Relaxed structures: amorphous Sb44Se39Te17

A learned potential made each cell by melting and quenching, and DFT then relaxed it at 0 K.

A cell of the glass, with its volume free (Sb44Se39Te17), relaxed in r2SCAN+rVV10:
100
Lattice="14.7385 0 0 0 14.7385 0 0 0 14.7385" pbc="T T T"
Se 14.282 11.739 0.06
Se 1.982 0.682 0.339
Se 13.37 5.981 0.652
Sb 10.441 14.146 0.665
Sb 13.795 8.576 0.77
Te 5.915 0.882 0.934
Se 7.487 8.544 1.129
Se 11.316 9.277 1.185
Sb 12.058 2.702 1.286
Sb 2.347 3.174 1.272
Sb 4.312 7.776 1.447
Se 6.391 4.941 1.485
Se 2.221 6.184 1.623
Sb 14.173 13.947 1.576
Se 8.184 12.18 1.927
Te 9.573 1.724 2.111
Te 2.967 10.211 2.073
Sb 3.437 14.225 2.135
Se 11.889 12.997 2.556
Sb 14.1 5.395 3.105
Sb 5.815 12.139 3.146
Se 11.475 5.073 3.432
Te 13.753 1.806 3.489
Te 14.2 8.234 3.681
Te 1.043 13.087 3.895
Sb 5.273 6.852 4.042
Se 3.332 1.079 4.171
Sb 5.58 2.426 4.156
Sb 11.185 8.057 4.293
Se 6.68 9.956 4.313
Te 3.722 4.557 4.525
Sb 1.837 10.257 4.619
Se 6.722 13.955 4.828
Sb 9.05 12.243 5.17
Sb 11.072 3.238 5.308
Se 8.504 3.902 5.397
Te 11.673 10.68 5.411
Sb 12.868 14.426 5.411
Se 3.472 8.028 5.566
Te 8.622 7.743 5.747
Te 10.189 14.592 6.251
Sb 3.745 11.62 6.537
Te 14.714 5.035 6.559
Se 12.289 7.412 6.678
Sb 5.657 9.518 6.708
Sb 6.456 2.186 6.965
Sb 0.787 2.348 7.225
Se 13.046 1.448 7.382
Se 4.074 0.933 7.516
Sb 5.668 13.589 7.513
Sb 11.713 5.013 7.606
Sb 8.838 5.459 7.574
Sb 10.295 9.293 7.648
Te 8.015 11.36 7.733
Sb 5.562 4.891 7.789
Se 0.36 9.203 7.856
Te 0.597 13.119 8.014
Sb 1.661 6.912 8.271
Se 3.159 4.099 8.382
Se 11.438 11.791 8.911
Sb 2.2 10.805 8.957
Se 9.447 3.108 9.228
Se 3.972 8.435 9.472
Sb 7.111 7.531 9.671
Se 9.753 7.384 9.884
Sb 2.897 0.036 10.019
Te 0.491 2.282 10.063
Se 10.202 14.736 10.228
Se 6.243 5.107 10.332
Te 4.814 12.546 10.337
Sb 13.801 13.512 10.348
Sb 12.717 6.361 10.525
Se 0.628 6.241 10.666
Sb 9.47 12.303 10.707
Sb 8.026 1.233 10.833
Sb 13.086 10.754 10.752
Sb 2.783 3.78 11.003
Se 4.343 1.674 11.529
Sb 9.539 4.574 11.464
Se 12.158 4.205 11.779
Se 6.96 8.806 11.897
Sb 4.169 8.867 12.038
Te 1.193 9.719 12.11
Se 1.07 13.995 12.08
Se 12.764 8.008 12.73
Se 3.847 6.348 12.833
Te 11.327 11.701 12.801
Se 8.73 2.58 12.94
Se 7.881 13.871 12.852
Sb 5.339 13.798 13.175
Sb 10.377 8.391 13.637
Sb 1.817 11.956 13.62
Se 1.13 3.735 13.709
Sb 1.376 6.362 13.84
Sb 7.24 6.481 14.208
Se 12.451 0.726 14.301
Se 9.774 5.898 14.403
Se 5.242 11.406 14.371
Sb 7.754 10.808 14.466
Sb 4.981 3.339 14.644

A cell of the glass, with its volume free (Sb44Se39Te17), relaxed in r2SCAN+rVV10:
100
Lattice="14.7037 0 0 0 14.7037 0 0 0 14.7037" pbc="T T T"
Te 6.58 12.401 0.032
Se 14.424 1.292 0.142
Se 4.153 6.895 0.075
Se 10.451 12.505 0.057
Se 2.745 13.791 0.403
Te 3.986 3.115 0.559
Se 10.912 3.971 0.749
Te 14.27 11.998 0.737
Te 12.051 8.629 1.089
Sb 1.988 5.937 1.408
Sb 9.649 6.062 1.67
Te 4.696 9.472 1.897
Se 7.277 4.794 2.084
Sb 11.837 11.585 2.135
Sb 9.174 14.66 2.094
Se 5.845 0.206 2.259
Se 1.171 8.224 2.373
Se 8.658 9.595 2.368
Sb 0.781 13.647 2.709
Se 11.764 14.442 2.65
Sb 4.94 2.493 3.149
Sb 11.617 3.3 3.182
Sb 5.681 11.787 3.191
Se 0.047 4.716 3.475
Se 3.887 5.686 3.543
Se 2.522 1.768 3.821
Sb 13.797 7.168 3.844
Te 2.904 12.188 3.941
Te 9.067 2.118 4.041
Sb 7.718 7.661 4.046
Se 11.22 5.577 4.249
Sb 4.806 8.138 4.437
Te 8.781 12.843 4.355
Te 14.286 11.831 4.708
Sb 1.965 4.946 5.278
Sb 10.694 14.685 5.41
Se 5.624 0.404 5.609
Sb 3.025 0.008 5.84
Se 8.183 5.124 5.765
Se 14.067 0.788 5.945
Te 5.36 10.812 5.996
Te 0.752 7.253 6.309
Sb 8.138 9.397 6.334
Sb 5.882 4.105 6.366
Se 10.404 7.851 6.948
Se 11.549 12.232 6.855
Sb 6.965 13.306 6.985
Te 4.65 6.552 7.24
Sb 13.948 3.038 7.29
Sb 2.035 10.347 7.34
Sb 13.997 13.177 7.291
Se 9.065 0.388 7.725
Te 3.006 2.367 7.793
Se 11.429 3.441 7.758
Sb 8.828 5.861 8.224
Se 2.791 12.747 8.25
Sb 6.807 7.942 8.5
Se 14.352 10.186 8.539
Se 6.85 3.656 8.763
Sb 10.346 13.184 9.074
Sb 11.193 9.059 9.154
Se 8.539 11.278 9.19
Se 3.249 9.247 9.361
Se 6.059 14.363 9.418
Se 12.956 0.166 9.535
Te 12.795 6.708 9.561
Sb 4.5 4.491 9.796
Sb 4.749 11.404 9.762
Sb 3.674 0.621 9.949
Sb 0.301 2.249 9.877
Sb 10.677 2.249 10.011
Se 1.159 4.897 10.025
Sb 0.096 8.522 10.534
Se 9.351 8.161 10.792
Te 9.258 4.296 11.421
Se 5.632 6.224 11.415
Sb 7.387 1.317 11.463
Se 4.438 2.566 11.628
Te 12.901 3.241 11.667
Sb 7.837 12 11.808
Se 3.642 12.648 11.784
Sb 12.668 13.543 11.79
Se 9.331 14.272 11.817
Se 5.85 9.671 11.886
Se 0.468 13.113 12.017
Sb 10.989 6.564 12.109
Se 13.145 9.664 12.133
Sb 3.37 7.136 12.337
Sb 1.831 4.647 12.5
Sb 1.569 0.43 13.223
Sb 9.911 10.449 13.213
Sb 12.219 1.162 13.54
Sb 4.373 10.958 13.594
Se 8.745 6.721 13.902
Te 14.42 5.974 13.973
Se 7.667 1.833 14.145
Sb 5.257 0.368 14.435
Sb 6.521 4.254 14.361
Sb 14.511 8.938 14.474
Sb 7.716 9.122 14.682

A cell of the glass, with its volume free (Sb44Se39Te17), relaxed in r2SCAN+rVV10:
100
Lattice="14.7316 0 0 0 14.7316 0 0 0 14.7316" pbc="T T T"
Sb 14.122 3.219 0.056
Sb 13.394 13.155 0.38
Sb 10.43 1.467 0.611
Se 2.318 11.484 0.58
Te 0.579 0.633 0.827
Sb 6.323 1.766 0.941
Te 11.491 9.789 0.967
Se 4.309 0.173 1.375
Te 1.161 5.039 1.383
Se 8.795 4.455 1.494
Sb 6.669 5.964 1.572
Se 3.934 7.995 1.585
Se 6.005 11.452 1.698
Se 7.872 8.397 1.786
Se 11.492 13.678 2.034
Sb 14.002 9.008 2.128
Se 4.763 3.514 2.158
Sb 10.254 7.478 2.203
Te 12.192 2.788 2.445
Sb 3.689 10.486 2.522
Sb 0.223 11.698 2.533
Se 7.662 1.392 3.169
Sb 13.792 0.672 3.525
Sb 10.64 11.197 3.454
Se 1.274 2.106 4.172
Sb 5.951 2.978 4.424
Sb 0.945 5.087 4.41
Te 7.156 5.73 4.451
Se 12.773 5.791 4.514
Se 10.32 8.678 4.551
Se 12.913 11.56 4.573
Te 1.451 8.067 4.709
Sb 7.482 12.539 4.671
Sb 4.552 7.106 4.898
Se 6.011 10.399 5.044
Sb 13.155 8.37 5.122
Sb 9.923 4.105 5.244
Se 3.578 4.776 5.264
Te 2.296 13.049 5.455
Se 12.674 1.478 5.932
Sb 10.566 0.027 5.975
Se 6.041 14.03 6.216
Se 9.358 11.628 6.334
Te 8.576 2.058 6.651
Sb 0.878 1.923 6.789
Sb 12.116 4.848 6.954
Se 9.792 6.023 6.996
Sb 7.83 9.498 7.027
Sb 0.48 11.472 6.988
Sb 4.57 12.022 7.012
Se 0.563 4.443 7.172
Te 3.707 1.658 7.717
Te 5.148 7.565 7.679
Sb 1.261 7.609 7.83
Se 13.416 7.915 7.801
Sb 6.182 4.935 7.871
Se 2.256 10.054 8.29
Se 0.248 13.72 8.365
Se 10.801 14.261 8.529
Se 6.581 10.821 8.867
Sb 3.713 4.093 9.144
Sb 10.977 2.092 9.194
Te 9.9 8.841 9.295
Se 13.107 10.852 9.646
Se 13.547 1.801 9.732
Se 3.914 12.951 9.687
Se 7.175 0.994 9.781
Se 7.71 5.078 9.986
Sb 2.234 0.168 10.154
Sb 14.243 4.31 10.199
Sb 9.093 11.445 10.262
Sb 13.248 13.341 10.351
Se 0.819 7.223 10.599
Sb 7.674 7.593 10.804
Se 11.788 4.809 10.957
Sb 3.361 6.865 11.115
Sb 0.599 10.326 11.091
Sb 5.925 14.061 11.186
Sb 9.634 0.885 11.526
Sb 5.262 3.298 11.455
Sb 12.068 7.317 11.813
Se 4.051 1.019 12.183
Te 7.187 10.662 12.207
Te 0.832 13.116 12.186
Te 1.159 3.13 12.318
Te 3.311 9.344 12.497
Se 10.769 11.929 12.451
Se 8.479 2.952 12.635
Te 9.469 7.269 12.949
Te 12.158 1.018 13.149
Se 13.777 9.828 13.115
Sb 3.392 4.844 13.217
Se 5.994 6.452 13.338
Sb 10.287 4.107 14.081
Se 12.996 6.392 14.109
Sb 8.908 11.745 14.204
Se 7.549 14.055 14.151
Sb 5.456 8.786 14.298
Sb 0.392 7.931 14.39
Sb 5.042 12.995 14.569

A cell of the glass, with its volume free (Sb44Se39Te17), relaxed in r2SCAN+rVV10:
100
Lattice="14.6966 0 0 0 14.6966 0 0 0 14.6966" pbc="T T T"
Se 11.6 1.886 0.05
Te 8.65 4.948 0.423
Sb 14.194 10.783 0.531
Sb 5.693 1.972 0.74
Sb 9.646 10.458 0.793
Sb 9.424 14.631 0.769
Sb 2.941 8.716 0.917
Te 14.503 13.623 0.991
Te 4.513 14.064 1.174
Se 7.801 12.481 1.311
Sb 11.048 6.128 1.597
Sb 6.479 7.878 1.555
Sb 1.546 1.851 1.782
Se 3.204 3.885 1.803
Se 5.032 10.041 1.889
Se 1.318 10.24 2.289
Se 12.373 10.322 2.394
Se 14.152 3.099 2.658
Se 7.711 1.459 3.058
Sb 2.813 6.723 3.135
Te 8.688 8.807 3.064
Se 13.948 6.656 3.157
Se 10.905 3.834 3.285
Sb 8.301 3.935 3.435
Se 11.17 13.744 3.392
Se 5.402 6.494 3.55
Se 2.135 0.876 4.098
Sb 13.779 8.992 4.235
Sb 5.826 13.815 4.212
Sb 13.206 12.613 4.523
Sb 4.523 1.649 4.845
Te 3.526 12.191 4.858
Sb 11.551 1.188 4.997
Se 2.233 8.529 5.027
Sb 0.029 3.261 5.246
Sb 5.157 9.807 5.184
Sb 12.706 5.347 5.291
Se 11.425 8.393 5.277
Sb 7.803 11.11 5.265
Te 2.62 4.535 5.637
Se 13.823 0.114 5.83
Se 7.935 3.699 6.272
Sb 8.487 6.401 6.511
Se 9.762 0.247 6.586
Se 11.888 11.643 6.584
Se 6.738 13.31 6.731
Sb 2.363 6.961 7.109
Se 8.628 9.393 7.09
Se 3.687 1.037 7.215
Se 12.052 3.264 7.276
Te 14.223 6.383 7.613
Sb 4.234 13.11 7.673
Sb 12.186 8.485 7.789
Te 6.066 6.579 7.942
Sb 5.177 3.867 8.022
Te 4.637 10.024 8.023
Sb 9.406 2.32 8.122
Te 0.717 10.346 8.203
Sb 0.717 13.182 8.306
Sb 12.516 13.427 8.38
Se 0.357 1.891 8.577
Sb 10.497 6.209 8.698
Se 7.483 0.827 9.158
Sb 7.129 9.436 9.388
Te 8.441 11.917 9.581
Sb 13.182 3.201 9.812
Te 3.043 4.678 9.846
Se 9.897 8.214 10.299
Sb 6.196 2.622 10.467
Te 12.035 11.596 10.545
Te 11.172 1.302 10.686
Sb 1.765 1.402 10.742
Te 8.086 4.647 10.817
Sb 14.512 10.331 10.88
Se 0.773 13.621 10.922
Te 4.833 13.816 10.882
Se 13.26 8.057 10.956
Sb 3.277 11.439 11.165
Sb 4.54 6.695 11.29
Se 2.381 8.149 11.514
Sb 0.45 6.437 11.737
Se 5.334 9.912 11.742
Sb 7.57 13.363 11.772
Se 0.046 2.463 12.321
Se 11.562 5.149 12.341
Sb 9.563 7.079 12.729
Sb 9.705 3.149 12.87
Sb 12.573 0.163 13.022
Se 4.085 2.116 13.259
Se 10.486 13.193 13.518
Se 7.94 9.57 13.731
Se 2.504 11.462 13.698
Se 7.607 1.125 13.816
Se 4.79 5.938 13.804
Sb 6.284 11.612 13.786
Sb 2.794 4.252 13.895
Sb 2.179 14.015 14.098
Se 11.207 8.27 14.304
Te 0.137 6.932 14.513
Sb 12.975 4.654 14.595

A cell of the glass, with its volume free (Sb44Se39Te17), relaxed in r2SCAN+rVV10:
100
Lattice="14.7131 0 0 0 14.7131 0 0 0 14.7131" pbc="T T T"
Sb 5.412 11.011 0.257
Sb 9.886 5.264 0.364
Sb 0.073 5.921 0.42
Sb 13.781 9.955 0.354
Se 4.227 7.002 0.467
Se 7.387 0.873 0.633
Se 0.732 11.949 0.657
Sb 3.859 2.976 0.793
Se 12.599 14.619 0.987
Sb 6.831 7.153 1.108
Te 8.721 12.092 1.148
Se 10.283 3.113 1.819
Te 4.233 13.071 1.826
Sb 6.582 3.124 1.922
Sb 13.873 1.937 2.042
Se 12.742 6.156 2.008
Se 9.593 8.156 1.997
Te 1.422 8.66 2.144
Se 12.342 10.397 2.48
Te 2.403 4.283 2.815
Sb 7.369 14.044 2.786
Se 1.314 0.621 2.874
Te 5.807 9.431 2.936
Sb 3.791 6.773 3.095
Sb 8.564 10.194 3.282
Sb 10.148 0.26 3.381
Sb 13.409 8.143 3.715
Se 6.152 5.579 3.879
Se 5.414 1.638 4.028
Sb 13.473 12.915 3.98
Sb 9.81 4.096 4.207
Sb 2.15 10.441 4.203
Se 10.959 12.952 4.843
Se 12.239 3.682 4.987
Sb 0.796 1.845 5.134
Se 0.138 5.847 5.062
Se 9.061 1.816 5.256
Se 11.279 7.644 5.273
Sb 4.972 3.788 5.426
Se 7.46 12.326 5.46
Te 3.521 13.421 5.648
Te 14.407 10.744 5.711
Se 3.107 8.593 5.817
Se 14.014 14.637 6.052
Sb 6.066 14.177 6.715
Sb 3.216 1.406 6.848
Sb 11.708 1.922 6.881
Sb 12.763 6.174 6.868
Te 7.82 8.702 6.902
Sb 1.644 6.671 6.981
Se 6.881 3.675 7.245
Sb 4.624 10.604 7.43
Te 11.453 10.991 7.741
Sb 9.011 6.29 7.88
Sb 8.517 11.743 7.901
Sb 1.163 12.581 7.903
Se 14.395 7.89 8.114
Se 9.094 14.413 8.062
Te 14.138 2.962 8.161
Se 4.548 6.878 8.398
Se 10.271 3.33 8.627
Se 2.871 3.744 8.59
Se 5.842 12.584 8.835
Se 2.548 10.623 8.989
Se 2.712 0.094 9.059
Se 11.174 7.101 9.217
Sb 6.099 8.771 9.193
Sb 11.963 13.469 9.173
Sb 5.655 4.663 9.376
Sb 12.307 3.711 10.143
Se 7.858 6.077 10.151
Sb 11.651 9.472 10.255
Te 14.315 12.199 10.308
Sb 7.993 14.552 10.488
Sb 2.31 2.235 10.664
Sb 2.118 7.428 10.806
Te 9.136 10.633 11.069
Te 12.635 1.163 11.482
Se 8.568 2.093 11.621
Sb 10.347 13.169 11.593
Te 4.967 2.179 11.679
Sb 3.041 12.491 11.806
Se 4.115 8.679 11.894
Se 0.161 8.645 12.086
Se 1.984 5.179 12.3
Sb 13.486 6.474 12.551
Te 5.874 12.81 12.587
Se 11.115 7.599 12.804
Se 11.027 4.218 13.034
Se 2.164 14.554 13.176
Sb 10.508 1.668 13.316
Sb 4.436 4.815 13.312
Te 7.332 8.602 13.443
Se 12.279 11.519 13.487
Sb 2.79 10.224 13.693
Sb 14.029 13.476 13.748
Sb 4.644 0.154 14.284
Se 7.403 4.686 14.335
Te 0.029 3.139 14.37
Sb 9.851 9.463 14.399

A cell of the glass, with its volume free (Sb44Se39Te17), relaxed in r2SCAN+rVV10:
100
Lattice="14.821 0 0 0 14.821 0 0 0 14.821" pbc="T T T"
Se 7.594 8.249 0.309
Sb 9.049 10.43 0.363
Sb 9.635 3.447 0.492
Sb 5.364 9.796 0.488
Se 10.896 13.019 0.586
Sb 0.865 3.797 1.05
Te 3.156 11.869 1.093
Sb 3.772 3.197 1.209
Sb 3.197 7.399 1.39
Se 12.016 8.772 1.418
Sb 12.017 6.182 1.554
Se 8.148 0.423 2.02
Se 3.603 0.736 1.996
Te 11.895 1.683 2.304
Te 0.818 6.219 2.56
Sb 6.484 13.286 2.736
Se 8.725 4.181 2.861
Sb 10.187 13.94 3.041
Sb 2.658 9.787 3.056
Sb 5.408 6.757 3.337
Sb 14.083 14.636 3.389
Sb 13.606 9.199 3.504
Te 5.479 9.886 3.458
Se 8.48 11.853 3.473
Se 4.481 4.041 3.591
Se 0.439 2.18 3.667
Se 12.727 11.676 3.706
Sb 10.561 5.85 4.11
Se 1.683 13.436 4.279
Sb 2.663 0.999 4.444
Sb 7.464 2.213 4.403
Se 12.528 4.12 4.63
Sb 2.225 4.889 5.126
Se 12.186 7.92 5.258
Te 8.077 7.976 5.342
Te 5.683 14.621 5.313
Te 3.577 7.394 5.404
Se 9.426 0.804 5.616
Se 13.169 0.028 5.857
Sb 10.037 9.736 5.978
Sb 11.759 12.657 5.96
Se 0.849 9.817 6.157
Te 7.763 4.325 6.369
Se 3.834 11.865 6.673
Te 7.609 11.499 6.863
Se 0.483 6.291 6.979
Sb 12.96 4.866 7.056
Sb 1.247 12.311 7.064
Se 3.543 3.746 7.221
Sb 7.734 14.382 7.231
Te 14.648 2.681 7.504
Sb 13.818 9.022 7.775
Sb 5.213 5.808 7.923
Te 13.09 11.746 8.309
Se 2.126 0.127 8.663
Sb 8.883 6.836 8.7
Sb 7.597 2.79 8.835
Te 10.467 9.193 8.811
Sb 1.623 4.789 8.914
Sb 4.056 10.637 8.923
Se 11.277 2.819 9.103
Sb 4.687 0.368 9.324
Se 3.257 6.97 9.287
Se 6.656 8.039 9.337
Sb 8.135 11.072 9.623
Se 1.648 11.322 9.698
Se 9.839 12.99 9.702
Se 5.825 4.282 10.006
Sb 0.478 8.766 10.279
Sb 13.579 2.726 10.375
Se 14.149 6.157 10.425
Se 13.473 0.137 10.507
Te 5.364 12.668 10.484
Se 7.403 0.75 10.947
Sb 9.547 3.52 10.912
Se 9.678 6.156 11.089
Sb 1.163 14.484 11.073
Se 13.08 9.359 11.611
Sb 4.327 1.91 11.797
Sb 13.363 11.892 11.928
Se 1.706 2.045 11.954
Sb 6.819 7.937 12.158
Se 4.711 9.565 12.22
Sb 2.875 7.504 12.282
Sb 10.538 12.687 12.254
Se 9.792 10.227 12.64
Sb 13.835 5.897 13.008
Te 12.499 3.388 13.096
Te 5.096 5.953 13.259
Sb 7.268 0.459 13.48
Se 1.461 5.091 13.508
Se 4.698 0.04 13.623
Sb 1.693 11.181 13.583
Te 7.098 3.259 14.109
Se 1.248 8.715 14.153
Sb 11.97 0.494 14.567
Se 10.009 5.962 14.732
Se 6.867 11.877 14.725
Te 14.687 14.468 14.692
Sb 13.933 11.738 14.768
